Relaxed surfaces of Y2KBiTi2Al2O12 (P1)

Miller indices refer to the conventional cell with roughly a = 7.7 Å, b = 5.4 Å, c = 5.4 Å, alpha = 90.0°, beta = 90.3°, gamma = 90.0°. A slab's termination, or an adsorbate's site, needn't be the most stable one. Unless it was free, the lattice is the bulk crystal's, which may come from another functional.

A (100) slab (4 Al, 2 Bi, 2 K, 24 O, 4 Ti and 4 Y atoms), relaxed in r2SCAN with the first 16 atoms held:
40
Lattice="5.3683 0 0 -0.0257 5.3954 0 0 0 29.0493" pbc="T T F"
O 4.345 2.736 11.581
O 0.87 5.29 11.58
O 2.422 1.609 13.09
O 2.871 4.327 13.084
Ti 1.24 0.165 13.488
O 5.073 1.141 13.505
Ti 3.946 2.852 13.501
O 0.285 3.75 13.64
O 3.693 2.824 15.41
O 1.427 5.324 15.422
K 3.969 0.107 15.508
Bi 1.232 3.038 15.608
O 0.054 3.998 17.189
Al 1.259 0.162 17.348
O 5.257 1.401 17.3
Al 3.948 2.803 17.341
K 4.113 0.289 7.458
Bi 1.401 3.261 7.702
O 1.526 5.339 7.808
O 3.456 2.929 7.886
O 0.258 3.806 9.485
Al 1.314 0.178 9.645
O 5.138 1.234 9.631
Al 3.964 2.806 9.65
O 2.476 1.582 10.087
O 2.796 4.288 10.119
Y 3.968 0.35 11.389
Y 1.318 3.015 11.41
O 2.545 1.52 17.797
O 2.677 4.214 17.788
Y 1.306 2.942 19.127
Y 3.876 0.276 19.153
O 4.374 2.774 19.267
O 0.773 5.319 19.253
O 2.424 1.531 20.724
O 2.727 4.24 20.773
Ti 1.143 0.112 21.022
Ti 4.026 2.849 21.035
O 5.041 1.18 21.316
O 0.109 3.885 21.457

A (011) slab (6 Al, 3 Bi, 3 K, 36 O, 6 Ti and 6 Y atoms), relaxed in r2SCAN with the first 20 atoms held:
60
Lattice="7.6297 0 0 -0.0355 7.6291 0 0 0 25.3915" pbc="T T F"
O 5.577 1.068 11.602
O 2.026 1.39 11.58
O 1.462 4.412 11.576
O 6.049 4.563 11.606
K 3.869 6.58 11.615
Y 7.496 2.621 11.729
Bi 3.989 2.572 11.752
Y 7.464 6.414 11.763
O 7.595 0.705 13.077
O 1.863 6.619 13.121
O 3.777 4.462 13.341
O 5.657 6.583 13.445
Ti 1.871 0.766 13.516
Al 5.732 0.799 13.538
O 3.804 1.093 13.506
Ti 1.867 4.612 13.534
Al 5.706 4.666 13.511
O 6.018 2.765 13.593
O 7.575 4.968 13.728
O 1.458 2.807 13.815
K 3.909 2.587 7.512
O 5.68 5.06 7.715
O 1.908 5.245 7.757
O 1.387 0.713 7.857
O 6.143 0.715 7.853
Bi 3.895 6.315 7.86
Y 7.502 2.444 8.215
Y 7.535 6.537 8.151
O 2.007 2.81 9.282
O 7.586 4.446 9.334
O 3.829 0.512 9.434
O 5.604 2.774 9.53
Ti 1.861 4.591 9.649
O 3.828 4.998 9.591
Ti 1.943 0.792 9.673
Al 5.698 0.809 9.721
Al 5.724 4.644 9.712
O 6.09 6.588 9.894
O 7.597 1.202 10.002
O 1.415 6.639 10.005
O 1.485 0.594 15.417
O 6.109 0.843 15.373
O 5.74 4.668 15.388
K 3.774 2.782 15.495
Y 7.342 2.865 15.489
O 1.83 4.947 15.461
Y 7.294 6.47 15.517
Bi 3.796 6.58 16.111
Al 5.719 0.957 17.195
O 1.703 2.768 17.19
Al 5.642 4.56 17.204
O 7.532 4.76 17.229
O 5.683 6.573 17.184
Ti 1.66 0.842 17.266
O 3.862 0.811 17.251
O 5.844 2.763 17.26
Ti 1.773 4.64 17.254
O 3.802 4.737 17.408
O 1.925 6.594 17.531
O 7.547 0.765 17.589

A (100) slab (12 Al, 6 Bi, 6 K, 72 O, 12 Ti and 12 Y atoms), relaxed in r2SCAN with the first 48 atoms held:
120
Lattice="7.593 0 0 -3.7387 11.4437 0 0 0 30.8193" pbc="T T F"
O 5.095 1.005 12.886
O -0.929 3.226 12.891
O 1.317 4.819 12.886
O 2.886 7.04 12.891
O -2.46 8.634 12.886
O -0.891 10.855 12.891
O 0.603 1.013 13.307
Ti 1.026 3.018 13.303
Ti 4.805 3.05 13.289
O 4.418 4.827 13.307
Ti 4.842 6.832 13.303
Ti 1.028 6.864 13.289
O 0.641 8.642 13.307
Ti 1.065 10.647 13.303
Ti -2.749 10.679 13.289
O 2.865 2.436 13.441
O -0.912 6.251 13.441
O 2.904 10.065 13.441
O 4.788 2.732 15.223
O 0.828 3.178 15.211
O 1.01 6.547 15.223
O 4.644 6.992 15.211
O -2.767 10.361 15.223
O 0.867 10.807 15.211
K 6.684 1.07 15.309
K 2.907 4.884 15.309
K -0.87 8.699 15.309
Bi 3.025 1.262 15.41
Bi -0.752 5.077 15.41
Bi 3.064 8.891 15.41
O 2.879 2.775 16.99
O -0.898 6.589 16.99
O 2.918 10.404 16.99
O 0.917 1.065 17.101
Al 0.992 2.982 17.142
Al 4.817 3.034 17.15
O 4.733 4.879 17.101
Al 1.039 6.849 17.15
Al 4.808 6.796 17.142
O 0.956 8.694 17.101
Al 1.031 10.611 17.142
Al -2.738 10.663 17.15
O 4.86 1.07 17.445
O 1.083 4.884 17.445
O -2.694 8.699 17.445
O -0.913 3.097 17.479
O 2.903 6.911 17.479
O -0.874 10.726 17.479
Bi 2.574 1.252 7.584
O 0.96 2.367 8.05
O 3.756 2.671 8.363
O 3.084 10.491 9.016
O 0.727 8.826 9.318
O -1.493 11.408 9.31
O 4.577 5.067 9.431
O -0.838 6.663 9.425
Al 0.734 3.28 9.49
Al 4.849 3.337 9.511
Al 4.952 6.827 9.607
Al 0.983 6.975 9.573
Al -2.903 10.389 9.582
Al 1.45 10.454 9.593
O 1.166 4.962 9.815
O -1.011 3.178 9.902
O 2.861 7.064 9.854
O -2.544 8.683 9.858
O 4.886 0.737 9.962
O 1.231 2.445 11.026
O 4.21 3.125 11.219
Y 3.03 5.176 11.232
Y 3.087 1.157 11.291
Y 6.73 1.255 11.314
Y -0.76 5.146 11.299
Y -0.645 8.756 11.277
O -3.243 10.803 11.306
O 5.027 6.532 11.395
O 0.661 6.972 11.384
Y 3.154 8.725 11.426
O 1.314 10.096 11.37
Y 3.079 1.249 19.041
Y 6.808 1.31 19.041
O 1.244 2.645 19.013
O 4.359 3.148 18.983
Y -0.759 5.033 18.988
Y 3.069 5.06 18.978
O 5.043 6.498 18.996
O 0.521 6.976 19.003
Y -0.682 8.908 19.008
Y 3.031 8.885 18.959
O 1.248 10.332 19.012
O -3.216 10.812 19.036
O -0.956 3.243 20.39
O 1.283 4.875 20.426
O 2.848 7.126 20.479
O -2.44 8.668 20.473
O 5.063 1.074 20.607
O -0.91 10.906 20.572
O 4.266 4.926 20.916
Ti 4.78 6.872 20.935
O 0.523 1.065 21.043
Ti 1.112 3.041 20.953
Ti 4.812 3.124 21.028
Ti 1.022 6.864 20.999
O 0.522 8.657 21.007
O 2.899 9.928 21.032
Ti -2.742 10.738 20.974
O 2.875 2.59 21.149
Ti 1.006 10.695 21.09
O -0.98 6.107 21.201
O 0.631 3.528 22.745
O 4.478 7.258 22.745
O 5.32 3.4 22.783
O 1.083 6.57 22.797
O 1.151 10.671 22.847
Bi 3.084 8.958 22.927
O -2.895 10.318 22.85
Bi -0.761 5.025 23.062
K 2.995 4.805 23.229
K 6.726 1.2 23.262
K -0.768 8.807 23.269
